Relaxed point defects in BeTe (P63mc)

Each is one defect in a periodic cell, named by the atoms that it adds and removes. Nearby atoms may have rearranged, and its site needn't be the most stable one. Unless it was free, the lattice is the bulk crystal's, which may come from another functional.

One Te vacancy (Be28Te27, charge +2), relaxed in r2SCAN+rVV10:
55
Lattice="-7.9579 -6.8917 0 -9.9474 3.4459 0 0 0 -13.0662" pbc="T T T"
Te -13.925 -3.456 -10.632
Te -9.974 -3.437 -10.619
Te -5.939 -3.439 -10.626
Te -11.936 -0.005 -10.63
Te -7.954 -0.003 -10.627
Te -3.98 -0.009 -10.636
Te -9.949 3.407 -10.63
Be -7.953 -4.595 -10.344
Be -11.95 -4.608 -9.83
Be -13.907 -1.163 -9.831
Be -2.005 -1.152 -9.832
Be -9.941 -1.127 -9.832
Be -5.967 -1.134 -9.832
Be -7.939 2.295 -9.829
Te -11.949 -4.61 -7.37
Te -13.919 -1.175 -7.373
Te -9.934 -1.122 -7.372
Te -5.992 -1.143 -7.37
Te -2.023 -1.118 -7.372
Te -7.929 2.305 -7.367
Be -13.929 -3.457 -6.482
Be -11.945 0.011 -6.515
Be -7.954 -0.008 -6.481
Be -3.994 0.006 -6.484
Be -10.382 -3.195 -6.348
Be -5.533 -3.207 -6.349
Be -9.948 2.943 -6.348
Te -7.957 -6.877 -4.067
Te -13.913 -3.454 -4.078
Te -9.925 -3.457 -4.069
Te -5.977 -3.461 -4.067
Te -11.935 0.001 -4.088
Te -7.954 0.012 -4.078
Te -3.988 -0.005 -4.08
Be -9.977 -5.771 -3.259
Be -15.886 -2.328 -3.258
Be -11.944 -2.299 -3.25
Be -7.953 -2.273 -3.261
Be -3.966 -2.302 -3.247
Be -9.95 1.127 -3.246
Be -5.968 1.139 -3.247
Te -9.948 -5.748 -0.816
Te -15.907 -2.306 -0.816
Te -11.939 -2.299 -0.816
Te -7.954 -2.299 -0.819
Te -3.967 -2.3 -0.813
Te -9.941 1.131 -0.812
Te -5.965 1.141 -0.811
Be -13.919 -3.45 -0.007
Be -9.95 -3.437 -0.025
Be -5.953 -3.44 -0.031
Be -11.93 0.001 -0.002
Be -7.946 0.003 -0.002
Be -3.978 0.004 -0.009
Be -9.942 3.436 -0.033

One Te vacancy (Be28Te27, charge -2), relaxed in r2SCAN+rVV10:
55
Lattice="-7.9579 -6.8917 0 -9.9474 3.4459 0 0 0 -13.0662" pbc="T T T"
Be -13.993 -3.382 -13.026
Be -10.035 -3.405 -12.962
Be -5.974 -3.421 -13.029
Be -11.936 0.05 -13.024
Be -8.001 0.041 -13.002
Be -4.057 0.055 -12.98
Be -8.052 -6.786 -12.793
Be -17.017 -2.757 -10.806
Be -10.223 2.44 -10.77
Te -6.086 -3.645 -10.628
Te -10.024 -3.504 -10.583
Te -14.044 -3.359 -10.585
Te -7.996 0.036 -10.565
Te -4.02 -0.029 -10.601
Te -11.777 0.274 -10.627
Be -12.028 -4.626 -9.82
Be -10.004 -1.203 -9.842
Be -6.003 -1.165 -9.788
Be -13.904 -0.992 -9.809
Be -8.24 2.388 -9.681
Te -7.996 -4.607 -7.367
Te -1.996 -1.096 -7.352
Te -11.985 -4.574 -7.333
Te -6.01 -1.151 -7.32
Te -13.939 -1.077 -7.334
Te -9.991 -1.138 -7.341
Te -8.014 2.331 -7.265
Be -8.049 -6.841 -6.46
Be -9.94 -3.47 -6.525
Be -6.07 -3.477 -6.509
Be -13.959 -3.411 -6.531
Be -8.005 0.003 -6.518
Be -3.974 -0.014 -6.527
Be -11.947 0.096 -6.503
Te -13.97 -3.403 -4.076
Te -9.998 -3.419 -4.054
Te -6.002 -3.407 -4.051
Te -7.998 0.025 -4.056
Te -4.026 0.04 -4.066
Te -8.012 -6.856 -4.029
Te -11.969 0.038 -4.047
Be -10.002 -5.72 -3.193
Be -15.976 -2.278 -3.248
Be -11.984 -2.266 -3.227
Be -8.009 -2.283 -3.213
Be -4.018 -2.264 -3.225
Be -9.98 1.19 -3.226
Be -6.015 1.18 -3.236
Te -15.997 -2.276 -0.798
Te -8.011 -2.272 -0.754
Te -4.008 -2.26 -0.78
Te -11.996 -2.25 -0.784
Te -9.966 1.231 -0.766
Te -6.031 1.198 -0.785
Te -10.009 -5.705 -0.747

One interstitial Te atom (Be28Te29, charge -2), loosely relaxed in r2SCAN+rVV10:
57
Lattice="-7.9579 -6.8917 0 -9.9474 3.4459 0 0 0 -13.0662" pbc="T T T"
Be -3.975 0.008 -13.062
Be -7.946 -6.874 -13.031
Be -5.966 -3.457 -13.029
Be -13.941 -3.434 -13.034
Te -10.028 -3.413 -10.691
Te -7.926 -0.081 -10.7
Te -11.867 0.066 -10.703
Te -5.959 -3.489 -10.601
Te -17.868 -3.422 -10.603
Te -13.959 -3.431 -10.61
Te -3.975 -0.002 -10.64
Be -11.994 -4.581 -9.808
Be -5.934 -1.206 -9.813
Be -13.799 -1.068 -9.757
Be -9.935 -1.131 -9.802
Be -1.946 -1.082 -9.813
Be -8.069 -4.53 -9.728
Be -7.933 2.179 -9.732
Te -12.25 -4.612 -7.377
Te -8.589 -4.165 -7.403
Te -15.959 -2.3 -7.398
Te -5.782 -1.421 -7.385
Te -1.856 -0.856 -7.38
Te -13.248 -0.837 -7.427
Te -7.948 1.552 -7.412
Te -9.923 -1.126 -7.328
Be -14.343 -3.79 -6.568
Be -5.415 -3.654 -6.564
Be -3.983 -0.003 -6.595
Be -8.108 -6.324 -6.548
Be -10.511 -3.295 -6.539
Be -7.784 -0.562 -6.533
Be -11.543 0.396 -6.541
Te -7.977 -6.824 -4.13
Te -13.991 -3.481 -4.131
Te -5.913 -3.479 -4.135
Te -10.045 -3.421 -4.109
Te -7.925 -0.079 -4.119
Te -3.984 -0.001 -4.127
Te -11.891 0.064 -4.114
Be -9.978 -5.738 -3.29
Be -7.96 -2.366 -3.332
Be -15.928 -2.306 -3.274
Be -12.009 -2.275 -3.319
Be -3.972 -2.297 -3.283
Be -5.972 1.121 -3.29
Be -9.903 1.172 -3.336
Te -11.977 -2.279 -0.856
Te -7.961 -2.344 -0.861
Te -9.902 1.171 -0.866
Te -9.952 -5.748 -0.828
Te -15.92 -2.3 -0.822
Te -3.981 -2.295 -0.818
Te -5.96 1.148 -0.827
Be -9.989 -3.428 -0.037
Be -11.897 0.039 -0.048
Be -7.94 -0.04 -0.046
